Relaxed structures from a DFT study of an adatom of Hf on free-standing monolayer InSe

They can include metastable forms and reference structures, such as a clean host or a free molecule. Learned potentials proposed many of the starting structures, and made any amorphous part.

A slab (HfIn72Se72, charge +1, net moment 1 μB), relaxed in r2SCAN+rVV10:
145
Lattice="24.0428 0 0 -12.0214 20.8217 0 0 0 21" pbc="T T F"
Se 0.007 2.382 6.986
Se 20.028 2.38 6.994
Se -9.916 19.592 6.986
Se 5.907 19.592 6.993
Se 10.017 19.589 7.009
Se 4.027 2.326 7.136
Se 16.007 2.325 7.139
Se -2.005 5.825 7.144
Se -5.978 19.652 7.141
Se 1.969 19.652 7.145
Se 8.019 2.322 7.174
Se 12.014 2.322 7.174
Se 2.018 5.818 7.178
Se 6.02 5.805 7.189
Se 10.016 5.803 7.202
Se 14.012 5.804 7.19
Se 18.015 5.817 7.177
Se -4.014 9.273 7.184
Se 0.004 9.274 7.184
Se 4.022 9.278 7.213
Se 8.02 9.279 7.231
Se 12.012 9.278 7.23
Se 16.011 9.276 7.211
Se -6.023 12.726 7.203
Se -2.004 12.724 7.19
Se 2.014 12.728 7.205
Se 10.015 12.747 7.232
Se 6.038 12.76 7.235
Se 13.995 12.759 7.232
Se -8.009 16.171 7.162
Se -4.001 16.183 7.169
Se -0.006 16.183 7.171
Se 4.002 16.173 7.167
Se -2.004 19.664 7.165
Se 8.113 16.27 7.412
Se 11.923 16.268 7.407
In -11.954 20.812 8.084
In 7.948 20.808 8.087
In -2.001 3.469 8.3
In 1.993 3.464 8.339
In 18.041 3.465 8.341
In 8.021 0.001 8.441
In 12.011 0.001 8.443
In 6.023 3.485 8.443
In 14.009 3.484 8.444
In -4.012 6.964 8.44
In 0.001 6.966 8.44
In -6.006 17.341 8.432
In 1.998 17.341 8.435
In -9.97 17.368 8.448
In -2.004 17.35 8.444
In -8.006 20.802 8.362
In 3.995 20.803 8.366
In 10.016 3.482 8.46
In 4.029 6.963 8.472
In 8.019 6.958 8.486
In 12.013 6.958 8.485
In 16.003 6.962 8.472
In -6.017 10.421 8.478
In -2.005 10.42 8.467
In 2.007 10.422 8.479
In 6.02 10.441 8.503
In 10.016 10.439 8.515
In 14.013 10.44 8.501
In -8.019 13.888 8.489
In -4.009 13.882 8.465
In 0 13.882 8.466
In 4.009 13.888 8.492
In 11.998 13.884 8.548
In 5.963 17.368 8.454
In 8.035 13.885 8.552
In 10.021 17.557 8.751
In 8.077 20.632 10.838
In 11.942 20.625 10.835
In 2.087 3.471 11.138
In 17.94 3.476 11.139
In -2.001 3.55 11.095
In -8.043 20.795 11.147
In 12.023 -0.002 11.227
In 6.025 3.474 11.229
In 10.016 3.475 11.247
In 14.006 3.475 11.231
In 0.006 6.954 11.223
In 20.025 6.953 11.223
In -9.985 17.349 11.231
In -6.008 17.344 11.219
In 1.999 17.344 11.223
In 5.977 17.348 11.237
In -2.004 17.352 11.229
In -4.014 20.819 11.226
In 4.028 20.799 11.151
In 4.018 6.943 11.258
In 8.015 6.949 11.272
In 12.017 6.949 11.272
In 16.014 6.943 11.258
In -6.014 10.415 11.263
In -2.005 10.41 11.254
In 2.003 10.415 11.265
In 6.011 10.429 11.291
In 10.016 10.433 11.305
In 14.022 10.428 11.289
In -8.02 13.89 11.276
In -4.008 13.882 11.251
In -0.002 13.882 11.252
In 4.01 13.889 11.279
In 8.038 13.891 11.327
In 11.996 13.887 11.323
In 10.022 17.718 11.667
Se 20.103 2.235 12.443
Se -10.125 19.728 12.378
Se 6.109 19.729 12.385
Se -0.07 2.238 12.456
Se 3.989 2.279 12.464
Se 8.006 2.307 12.513
Se 12.025 2.308 12.514
Se 16.042 2.282 12.468
Se 1.982 5.725 12.485
Se 18.049 5.727 12.488
Se -2.006 5.757 12.484
Se 6.004 5.768 12.534
Se 10.016 5.778 12.54
Se 14.027 5.77 12.535
Se -4.007 9.236 12.53
Se -0.004 9.236 12.531
Se 3.996 9.243 12.545
Se 16.036 9.243 12.544
Se -6.007 12.726 12.537
Se -2.005 12.72 12.528
Se 1.997 12.726 12.539
Se -7.999 16.215 12.537
Se -4.007 16.204 12.512
Se -0.002 16.204 12.513
Se 3.99 16.215 12.541
Se 7.982 16.241 12.545
Se 12.058 16.236 12.541
Se -6.05 19.674 12.47
Se -2.006 19.669 12.504
Se 2.037 19.675 12.473
Se 8.008 9.253 12.561
Se 12.025 9.254 12.56
Se 6.004 12.74 12.576
Se 10.017 12.726 12.627
Se 14.03 12.739 12.573
Hf 22.041 0.479 12.902
Se 10.03 19.142 14.014

A slab (HfIn72Se72, charge +1, net moment 1 μB), relaxed in r2SCAN+rVV10:
145
Lattice="24.0428 0 0 -12.0214 20.8217 0 0 0 21" pbc="T T F"
Se -0.031 2.53 7.429
Se -9.857 19.535 7.449
Se 9.858 19.572 7.492
Se 7.993 2.311 7.846
Se 12.004 2.308 7.848
Se 16.013 2.316 7.822
Se 20.025 2.316 7.85
Se 5.998 5.766 7.846
Se 10.004 5.775 7.846
Se 14.01 5.78 7.836
Se 18.015 5.786 7.816
Se 4 9.247 7.845
Se 8.001 9.242 7.849
Se 12.011 9.243 7.837
Se -4.011 9.262 7.827
Se -0.002 9.268 7.826
Se 16.024 9.252 7.839
Se -6.007 12.719 7.829
Se -2.005 12.725 7.842
Se 2.004 12.723 7.843
Se 6.007 12.72 7.838
Se 10.013 12.709 7.824
Se 14.019 12.709 7.819
Se -3.999 16.188 7.828
Se -0.002 16.196 7.843
Se 3.999 16.19 7.824
Se -2.015 19.662 7.846
Se 1.997 19.664 7.837
Se 3.969 2.289 7.94
Se -2.02 5.811 7.87
Se 2.001 5.777 7.903
Se -8.004 16.172 7.879
Se 8.013 16.183 7.856
Se 12.021 16.184 7.855
Se -6.022 19.667 7.908
Se 5.998 19.669 7.855
In 24.031 0.007 8.282
In -1.944 3.444 9.011
In -10.015 17.418 9.027
In 10.018 17.419 9.033
In 8.071 20.786 9.031
In 8.026 0.01 9.139
In 16.006 0.013 9.112
In 1.87 3.403 9.067
In 6.017 3.473 9.146
In 10.003 3.466 9.125
In 14.01 3.47 9.112
In 17.996 3.487 9.1
In 4.023 6.947 9.137
In 8.003 6.929 9.125
In 12.009 6.933 9.117
In 16.013 6.937 9.109
In -0.006 6.979 9.124
In 19.993 6.961 9.11
In -2.007 10.412 9.113
In 2 10.412 9.12
In 6.002 10.409 9.12
In 10.01 10.397 9.114
In 14.014 10.399 9.11
In 18.03 10.411 9.111
In 12.018 13.841 9.104
In 16.024 13.836 9.113
In -4.009 13.879 9.114
In 0 13.881 9.116
In 4.006 13.882 9.114
In 8.016 13.855 9.114
In -5.982 17.328 9.13
In -2.005 17.347 9.121
In 2.004 17.35 9.114
In 5.99 17.339 9.106
In -8.14 20.74 9.078
In -0.007 20.815 9.12
In 0.767 0.446 10.833
In 20.062 0.014 11.837
In 22.022 3.478 11.837
In 10.043 17.363 11.839
In 8.042 0.01 11.916
In 16.021 0.014 11.893
In 1.948 3.448 11.912
In 6.038 3.485 11.926
In 10.012 3.468 11.913
In 14.013 3.471 11.9
In 17.984 3.496 11.881
In 8.009 6.935 11.913
In 12.012 6.935 11.902
In 16.012 6.938 11.896
In -0.002 6.976 11.899
In 4.031 6.96 11.915
In 19.992 6.964 11.887
In -2.005 10.412 11.9
In 2.002 10.415 11.908
In 6.008 10.419 11.907
In 10.012 10.399 11.901
In 14.016 10.397 11.898
In 18.03 10.409 11.898
In 12.02 13.825 11.885
In 16.028 13.83 11.89
In -4.007 13.879 11.902
In 0.004 13.883 11.901
In 4.012 13.889 11.901
In 8.022 13.866 11.895
In -5.98 17.333 11.905
In -2 17.347 11.909
In 6.006 17.348 11.884
In 14.024 17.335 11.853
In 2.014 17.351 11.901
In -8.069 20.78 11.923
In 0.007 20.815 11.906
Se 3.975 2.296 13.134
Se 20.035 2.317 13.104
Se -2.028 5.779 13.114
Se 2.005 5.792 13.15
Se -8.028 16.171 13.12
Se 8.051 16.215 13.126
Se 12.022 16.189 13.11
Se 6.049 19.686 13.125
Se 8.013 2.311 13.213
Se 12.018 2.308 13.18
Se 16.024 2.317 13.183
Se 6.008 5.783 13.212
Se 10.013 5.781 13.187
Se 14.017 5.78 13.178
Se 18.018 5.784 13.183
Se 12.015 9.247 13.179
Se -4.01 9.257 13.181
Se -0.004 9.266 13.196
Se 4.007 9.266 13.192
Se 8.008 9.253 13.181
Se 16.024 9.25 13.171
Se -6.008 12.718 13.183
Se -2.002 12.724 13.174
Se 2.01 12.731 13.177
Se 6.018 12.737 13.182
Se 10.018 12.716 13.185
Se 14.019 12.71 13.186
Se -3.997 16.184 13.199
Se 0.01 16.196 13.177
Se 4.021 16.203 13.184
Se -6 19.663 13.156
Se -1.992 19.658 13.192
Se 2.019 19.664 13.181
Se 9.941 19.618 13.346
Hf 0.119 0.058 13.492
Se -0.074 2.596 13.542
Se -9.796 19.45 13.571

A slab (HfIn72Se72, charge +1, net moment 1 μB), relaxed in r2SCAN+rVV10:
145
Lattice="24.0428 0 0 -12.0214 20.8217 0 0 0 21" pbc="T T F"
Se 0.031 2.322 7.104
Se 7.949 16.142 7.129
Se 12.073 16.129 7.065
Se -9.971 19.645 7.058
Se 10.015 19.61 7.066
Se 4.044 2.322 7.172
Se 8.046 2.311 7.207
Se 12.057 2.303 7.24
Se 16.055 2.292 7.232
Se -1.998 5.809 7.199
Se 2.009 5.806 7.212
Se 6.034 5.782 7.191
Se 10.046 5.768 7.217
Se 18.055 5.761 7.242
Se 8.025 9.236 7.191
Se 12.041 9.225 7.207
Se 16.042 9.224 7.231
Se -4.009 9.252 7.225
Se -0.006 9.265 7.202
Se 4.005 9.252 7.179
Se -6.01 12.715 7.196
Se -2.012 12.725 7.206
Se 1.986 12.719 7.193
Se 5.988 12.697 7.168
Se 10.022 12.692 7.16
Se 14.038 12.688 7.184
Se -7.996 16.178 7.15
Se -4.003 16.193 7.188
Se -0.006 16.195 7.208
Se 3.982 16.176 7.184
Se -5.991 19.668 7.178
Se -1.989 19.667 7.216
Se 2.022 19.656 7.229
Se 14.054 5.759 7.253
Se 6.051 19.641 7.283
Se 20.102 2.216 7.402
In 10.038 17.265 8.281
In 12.05 20.763 8.309
In -1.896 3.496 8.427
In 2.019 3.458 8.389
In 8.007 13.839 8.424
In 12.025 13.86 8.426
In -6.013 17.347 8.448
In 14.025 17.344 8.373
In -8.02 20.805 8.413
In 14.052 3.449 8.526
In 18.053 3.443 8.473
In 6.045 3.474 8.468
In 10.043 3.461 8.498
In 8.038 6.933 8.477
In 12.038 6.928 8.504
In 16.045 6.928 8.524
In -3.998 6.952 8.5
In 0.006 6.97 8.481
In 4.043 6.954 8.463
In -6.014 10.42 8.493
In -2.004 10.424 8.489
In 2.012 10.413 8.469
In 6.017 10.396 8.457
In 10.03 10.393 8.462
In 14.031 10.395 8.488
In -4.017 13.887 8.475
In -0.007 13.881 8.48
In 3.999 13.864 8.46
In 16.024 13.88 8.454
In -2.011 17.348 8.482
In 2.001 17.332 8.491
In 5.987 17.286 8.487
In -4 20.817 8.481
In 0.013 20.805 8.507
In 4.023 20.797 8.509
In 8.117 20.648 8.594
In 9.896 17.358 11.109
In 11.693 20.817 11.071
In 3.909 0.003 11.197
In 17.874 3.549 11.247
In 2.176 3.566 11.181
In -1.843 3.708 11.2
In 4.064 6.987 11.245
In 6.023 10.408 11.243
In 10.03 10.402 11.248
In 8.004 13.836 11.206
In 3.99 13.856 11.247
In 11.981 13.921 11.214
In 15.988 13.923 11.239
In -6.059 17.367 11.232
In 13.942 17.404 11.16
In 14.039 3.446 11.319
In 6.057 3.477 11.255
In 10.039 3.461 11.285
In 8.041 6.938 11.264
In 12.035 6.935 11.29
In -4.022 7 11.284
In 0.023 7.012 11.268
In 16.028 6.957 11.315
In -2.012 10.442 11.275
In 2.013 10.425 11.254
In 14.01 10.432 11.274
In -6.035 10.456 11.277
In -4.037 13.906 11.261
In -0.017 13.89 11.266
In 1.986 17.335 11.279
In 5.942 17.26 11.275
In -2.036 17.353 11.267
In -4.041 20.818 11.267
In 0.004 20.8 11.293
In 4.058 20.783 11.283
In 8.415 20.039 11.366
Se 20.201 2.21 12.313
Se 11.917 16.286 12.432
Se -10.245 19.757 12.374
Se 4.028 2.306 12.514
Se 2.042 5.827 12.507
Se 6.027 5.785 12.536
Se 4.018 9.274 12.538
Se 8.023 9.254 12.528
Se 1.987 12.723 12.538
Se 6.006 12.714 12.518
Se 10.014 12.725 12.503
Se -6.056 12.773 12.538
Se -2.032 12.75 12.545
Se 13.983 12.77 12.513
Se 8.005 16.14 12.489
Se -4.062 16.22 12.532
Se -0.033 16.199 12.547
Se -8.11 16.261 12.479
Se 6.045 19.583 12.53
Se -6.103 19.687 12.496
Se -2.032 19.665 12.547
Se 8.024 2.308 12.552
Se 12.035 2.294 12.576
Se 16.066 2.27 12.615
Se 10.03 5.776 12.558
Se 14.04 5.77 12.578
Se 18.064 5.78 12.6
Se -2 5.893 12.594
Se -4.027 9.298 12.558
Se 0.005 9.295 12.555
Se 12.023 9.254 12.552
Se 16.021 9.276 12.564
Se 3.957 16.14 12.57
Se 2.027 19.652 12.555
Se 0.119 2.616 12.751
Hf 22.199 1.064 13.286
Se 9.554 19.642 13.942

A slab (HfIn72Se72, charge +2), relaxed in HSE06:
145
Lattice="24.2335 0 0 -12.1167 20.9868 0 0 0 21" pbc="T T F"
Se -9.988 19.758 7.439
Se 0.053 2.38 7.504
Se 10.079 19.75 7.495
Se 10.101 12.802 7.648
Se -8.058 16.296 7.623
Se -4.027 16.317 7.648
Se 12.113 16.289 7.648
Se -6.026 19.818 7.624
Se 8.099 2.336 7.659
Se 12.139 2.329 7.686
Se 16.166 2.318 7.685
Se 4.065 2.353 7.653
Se 2.031 5.849 7.708
Se 6.079 5.837 7.65
Se 10.117 5.826 7.67
Se 14.155 5.819 7.694
Se 18.193 5.829 7.685
Se -2.002 5.858 7.681
Se -4.032 9.33 7.684
Se 0.005 9.343 7.674
Se 4.042 9.337 7.656
Se 8.086 9.322 7.663
Se 12.13 9.313 7.669
Se 16.17 9.309 7.686
Se -6.054 12.817 7.665
Se -2.018 12.826 7.673
Se 2.016 12.827 7.673
Se 6.051 12.817 7.655
Se 14.145 12.804 7.657
Se 0 16.322 7.672
Se 4.027 16.311 7.672
Se 8.065 16.302 7.702
Se -2.01 19.822 7.665
Se 2.02 19.814 7.683
Se 6.043 19.793 7.678
Se 20.272 2.288 7.81
In -12.028 20.93 8.556
In -10.071 17.486 8.827
In -8.063 20.966 8.829
In 8.088 0.003 8.912
In -1.878 3.524 8.856
In 2.032 3.488 8.862
In 6.099 3.518 8.911
In 10.11 3.501 8.928
In 14.135 3.499 8.949
In 18.187 3.492 8.858
In -4.033 7.019 8.935
In 0.018 7.04 8.942
In 4.089 7.022 8.917
In 8.098 6.996 8.92
In 12.122 6.993 8.935
In 16.155 6.996 8.949
In -6.056 10.502 8.935
In -2.012 10.51 8.937
In 2.033 10.502 8.928
In 6.067 10.488 8.915
In 10.107 10.476 8.919
In 14.141 10.48 8.927
In 8.08 13.935 8.914
In 12.121 13.945 8.907
In -8.074 13.981 8.911
In -4.039 13.995 8.92
In -0.002 13.993 8.93
In 4.038 13.975 8.926
In -6.048 17.483 8.883
In -2.023 17.488 8.92
In 2.009 17.475 8.935
In 6.029 17.452 8.937
In 10.112 17.481 8.853
In 8.127 20.852 8.854
In -0.007 20.981 8.935
In 4.022 20.971 8.933
In 24.09 0.078 11.313
In 3.987 0.009 11.631
In 17.915 3.649 11.646
In 14.103 17.53 11.629
In 8.046 0.005 11.713
In 6.108 3.522 11.712
In 10.101 3.502 11.73
In 2.164 3.588 11.692
In -1.758 3.726 11.657
In 8.098 6.997 11.723
In 12.115 6.997 11.737
In -4.058 7.055 11.73
In 0.029 7.08 11.743
In 4.106 7.05 11.713
In -6.07 10.53 11.734
In -2.022 10.524 11.738
In 2.033 10.514 11.73
In 6.069 10.488 11.718
In 10.106 10.475 11.722
In 14.135 10.488 11.729
In 8.065 13.907 11.71
In 12.122 13.936 11.708
In -4.055 14.012 11.72
In -0.013 14 11.731
In 4.029 13.97 11.728
In 16.136 14.017 11.711
In 10.094 17.317 11.682
In 6.002 17.423 11.738
In -6.08 17.502 11.683
In -2.045 17.493 11.72
In 1.992 17.477 11.737
In 8.014 20.649 11.654
In -0.037 20.98 11.734
In 3.979 20.975 11.729
In 14.102 3.504 11.757
In 16.133 7.023 11.757
Se 20.505 2.154 12.843
Se -10.307 19.941 12.772
Se 4.067 2.319 12.945
Se 12.142 16.305 12.94
Se -8.135 16.383 12.927
Se -6.139 19.841 12.928
Se 8.083 2.329 12.983
Se 12.112 2.322 13.003
Se 16.165 2.317 13.028
Se 6.077 5.835 12.986
Se 10.105 5.826 12.992
Se 14.138 5.829 13.009
Se 18.193 5.83 13.029
Se -2.028 5.919 13.017
Se 2.066 5.884 12.956
Se 4.05 9.349 12.993
Se 8.084 9.325 12.978
Se 12.124 9.324 12.991
Se 16.161 9.337 13.003
Se -4.051 9.358 12.997
Se 0.006 9.373 13.01
Se -2.039 12.848 12.989
Se 2.008 12.834 12.991
Se 6.047 12.807 12.992
Se 10.102 12.808 12.983
Se 14.141 12.823 12.981
Se -6.082 12.861 12.981
Se -4.078 16.346 12.969
Se -0.028 16.33 12.988
Se 4.005 16.297 13.007
Se 8.057 16.259 12.951
Se -2.061 19.824 12.981
Se 1.989 19.817 12.996
Se 5.98 19.785 13.013
Se 0.113 2.766 13.413
Se 9.788 19.507 13.402
Hf 22.602 0.945 13.561

A slab (HfIn72Se72, charge +1, net moment 1 μB), relaxed in HSE06:
145
Lattice="24.2335 0 0 -12.1167 20.9868 0 0 0 21" pbc="T T F"
Se -0.027 2.554 7.453
Se -9.925 19.689 7.464
Se 9.949 19.735 7.535
Se 18.163 5.835 7.845
Se 14.135 12.812 7.846
Se 8.063 2.331 7.876
Se 12.104 2.328 7.878
Se 16.143 2.335 7.853
Se 20.186 2.334 7.876
Se 2.022 5.825 7.924
Se 6.051 5.817 7.875
Se 10.088 5.824 7.876
Se 14.125 5.828 7.865
Se -2.031 5.858 7.887
Se -4.039 9.338 7.857
Se 0.004 9.343 7.859
Se 4.037 9.325 7.876
Se 8.069 9.318 7.878
Se 12.11 9.319 7.865
Se 16.154 9.327 7.865
Se -6.05 12.822 7.858
Se -2.015 12.829 7.873
Se 2.025 12.827 7.877
Se 6.058 12.824 7.871
Se 10.094 12.813 7.854
Se -8.062 16.302 7.894
Se -4.026 16.32 7.861
Se 0.004 16.327 7.878
Se 4.036 16.322 7.862
Se 8.081 16.317 7.887
Se 12.117 16.315 7.881
Se -6.064 19.826 7.929
Se -2.023 19.82 7.878
Se 2.018 19.821 7.871
Se 6.055 19.826 7.887
Se 4.008 2.312 7.951
In 0.012 0.015 8.26
In -1.962 3.478 9.013
In -10.088 17.551 9.023
In 10.102 17.554 9.048
In 8.136 20.958 9.046
In 8.093 0.011 9.144
In 16.14 0.014 9.123
In 1.899 3.434 9.066
In 6.068 3.503 9.148
In 10.088 3.497 9.133
In 14.125 3.5 9.121
In 18.143 3.517 9.106
In -0.002 7.03 9.126
In 4.056 7.004 9.142
In 8.072 6.988 9.132
In 12.108 6.991 9.125
In 16.143 6.995 9.114
In 20.161 7.017 9.113
In -6.058 10.494 9.117
In -2.019 10.497 9.121
In 2.021 10.497 9.13
In 6.055 10.494 9.13
In 10.093 10.482 9.122
In 14.13 10.483 9.115
In -4.036 13.991 9.123
In 0.004 13.994 9.129
In 4.042 13.994 9.128
In 8.082 13.971 9.123
In 12.117 13.954 9.109
In 16.156 13.952 9.116
In -6.03 17.471 9.132
In -2.016 17.488 9.132
In 2.023 17.49 9.128
In 6.044 17.481 9.119
In -8.194 20.915 9.073
In -0.002 20.983 9.131
In 0.738 0.422 10.838
In 8.108 0.01 11.937
In 16.15 0.015 11.918
In 20.22 0.018 11.869
In 1.975 3.477 11.925
In 6.09 3.515 11.942
In 10.096 3.499 11.935
In 14.126 3.501 11.923
In 18.128 3.527 11.901
In 22.189 3.513 11.854
In 0.002 7.029 11.916
In 4.063 7.017 11.935
In 8.078 6.993 11.935
In 12.111 6.992 11.924
In 16.143 6.997 11.916
In 20.158 7.022 11.906
In -6.058 10.493 11.918
In -2.017 10.497 11.923
In 2.021 10.499 11.932
In 6.06 10.502 11.931
In 10.096 10.482 11.923
In 14.132 10.481 11.917
In 12.119 13.935 11.904
In 16.161 13.945 11.908
In -4.034 13.991 11.924
In 0.007 13.995 11.928
In 4.046 13.999 11.929
In 8.088 13.978 11.919
In -6.028 17.475 11.921
In -2.013 17.487 11.934
In 2.031 17.491 11.929
In 6.058 17.488 11.912
In 10.125 17.499 11.87
In 14.138 17.463 11.865
In -8.124 20.955 11.934
In 0.008 20.984 11.932
Se 4.012 2.317 13.132
Se 20.195 2.341 13.106
Se -2.04 5.826 13.115
Se 2.024 5.837 13.147
Se -8.089 16.304 13.119
Se 8.117 16.343 13.133
Se 12.123 16.317 13.11
Se 6.097 19.844 13.132
Se 8.079 2.332 13.208
Se 12.117 2.331 13.183
Se 16.153 2.339 13.183
Se 6.059 5.83 13.207
Se 10.097 5.829 13.187
Se 14.132 5.83 13.178
Se 18.165 5.834 13.179
Se -4.04 9.332 13.18
Se -0.002 9.337 13.193
Se 4.042 9.339 13.194
Se 8.076 9.327 13.183
Se 12.115 9.323 13.178
Se 16.155 9.326 13.17
Se -6.054 12.82 13.181
Se -2.016 12.826 13.178
Se 2.028 12.832 13.183
Se 6.069 12.838 13.185
Se 10.102 12.818 13.184
Se 14.136 12.813 13.181
Se -4.03 16.316 13.196
Se 0.011 16.326 13.183
Se 4.056 16.333 13.188
Se -6.049 19.821 13.151
Se -2.007 19.817 13.195
Se 2.037 19.824 13.185
Se 10.019 19.773 13.367
Hf 0.111 0.055 13.504
Se -0.07 2.605 13.522
Se -9.884 19.615 13.547

A slab (HfIn72Se72, charge -1, net moment 1 μB), relaxed in r2SCAN+rVV10:
145
Lattice="24.0428 0 0 -12.0214 20.8217 0 0 0 21" pbc="T T F"
Se -0.26 2.131 6.768
Se 19.877 2.242 6.928
Se -1.98 5.86 7.032
Se 2.022 5.89 6.996
Se 4.073 2.279 7.077
Se 18.02 5.786 7.141
Se 5.935 19.6 7.134
Se 11.969 2.3 7.234
Se 15.949 2.289 7.157
Se 14.003 5.778 7.219
Se -4.029 9.27 7.184
Se 16.013 9.262 7.219
Se -2.02 12.724 7.228
Se 1.991 12.698 7.239
Se 3.974 16.151 7.23
Se 7.999 16.164 7.226
Se 12.018 16.2 7.236
Se 1.944 19.635 7.215
Se 10.045 19.669 7.182
Se 9.997 5.782 7.264
Se -0.001 9.233 7.259
Se 4.006 9.193 7.332
Se 8.011 9.234 7.275
Se 12.013 9.254 7.257
Se -6.035 12.739 7.254
Se 5.999 12.691 7.264
Se 10.013 12.718 7.268
Se 14.014 12.734 7.262
Se -8.04 16.22 7.257
Se -4.043 16.206 7.264
Se -0.036 16.175 7.25
Se -2.055 19.659 7.259
Se 7.95 2.323 7.361
Se 5.987 5.753 7.368
Se -6.09 19.7 7.368
Se -10.122 19.778 7.42
In 1.779 3.414 7.835
In 21.926 3.438 8.19
In 7.983 20.813 8.301
In 18.027 3.425 8.351
In 0.021 6.848 8.446
In -3.969 6.908 8.391
In 3.98 20.8 8.437
In 10.002 3.471 8.548
In 13.997 3.452 8.481
In 12.018 6.933 8.521
In 16.041 6.925 8.46
In -2.025 10.395 8.483
In 1.985 10.394 8.536
In 10.013 10.405 8.542
In 14.026 10.412 8.52
In 18.029 10.403 8.496
In -8.031 13.91 8.534
In -4.017 13.881 8.519
In -0.014 13.855 8.516
In 3.987 13.851 8.525
In 8 13.874 8.53
In 12.013 13.906 8.529
In -2.031 17.346 8.534
In 1.981 17.33 8.503
In 5.986 17.333 8.473
In -10.047 17.412 8.51
In 9.997 17.405 8.45
In -0.036 20.809 8.513
In 3.913 0.122 8.611
In 5.881 3.424 8.615
In 3.912 6.849 8.581
In 8.013 6.932 8.573
In 6.011 10.387 8.558
In -6.047 17.356 8.562
In -4.036 20.806 8.587
In 23.901 0.181 8.808
In 1.226 2.467 10.292
In -1.702 3.146 10.964
In 20.015 0.01 11.092
In 18.127 3.434 11.134
In -3.899 6.812 11.176
In 16.076 6.912 11.244
In 10.052 17.389 11.234
In 4.022 20.806 11.223
In 14.069 3.45 11.263
In 10.068 3.47 11.323
In 0.078 6.761 11.266
In 12.047 6.932 11.307
In -5.979 10.36 11.28
In -2.003 10.355 11.261
In 1.991 10.37 11.312
In 6.021 10.394 11.337
In 10.027 10.412 11.327
In 14.045 10.406 11.303
In -0.003 13.842 11.302
In -8.014 13.899 11.321
In -3.999 13.857 11.303
In 3.996 13.854 11.31
In 8.015 13.897 11.314
In 12.024 13.906 11.316
In -6.025 17.345 11.34
In -2.01 17.334 11.321
In 2.004 17.332 11.287
In 6.015 17.349 11.257
In 13.994 17.383 11.284
In 0.005 20.807 11.3
In 3.994 0.165 11.429
In 5.96 3.425 11.43
In 3.933 6.827 11.392
In 8.039 6.939 11.352
In -3.995 20.797 11.363
Hf -0.021 0.611 12.107
Se 20.172 2.303 12.342
Se -1.932 5.496 12.345
Se 16.114 2.306 12.472
Se 18.096 5.725 12.452
Se 14.072 5.766 12.539
Se -3.98 9.133 12.503
Se -0.017 9.14 12.497
Se 16.049 9.216 12.549
Se 8.038 16.237 12.543
Se -10.08 19.739 12.543
Se 2.032 19.656 12.54
Se 6.042 19.678 12.485
Se 10.018 19.76 12.461
Se 8.077 2.315 12.591
Se 12.08 2.3 12.575
Se 6.028 5.784 12.619
Se 10.056 5.782 12.611
Se 4.007 9.215 12.568
Se 12.043 9.249 12.583
Se 8.032 9.257 12.622
Se -6.007 12.686 12.559
Se -2.003 12.665 12.564
Se 1.996 12.69 12.591
Se 6.014 12.725 12.592
Se 10.022 12.736 12.588
Se 14.024 12.723 12.581
Se -8.054 16.215 12.604
Se -4.009 16.164 12.594
Se 0.006 16.164 12.569
Se 4.018 16.185 12.555
Se 12.004 16.231 12.588
Se -6.011 19.646 12.609
Se -1.971 19.64 12.612
In 1.943 3.264 12.796
Se 1.986 5.935 12.952
Se 4.362 2.186 13.125
Se 0.193 1.935 14.232
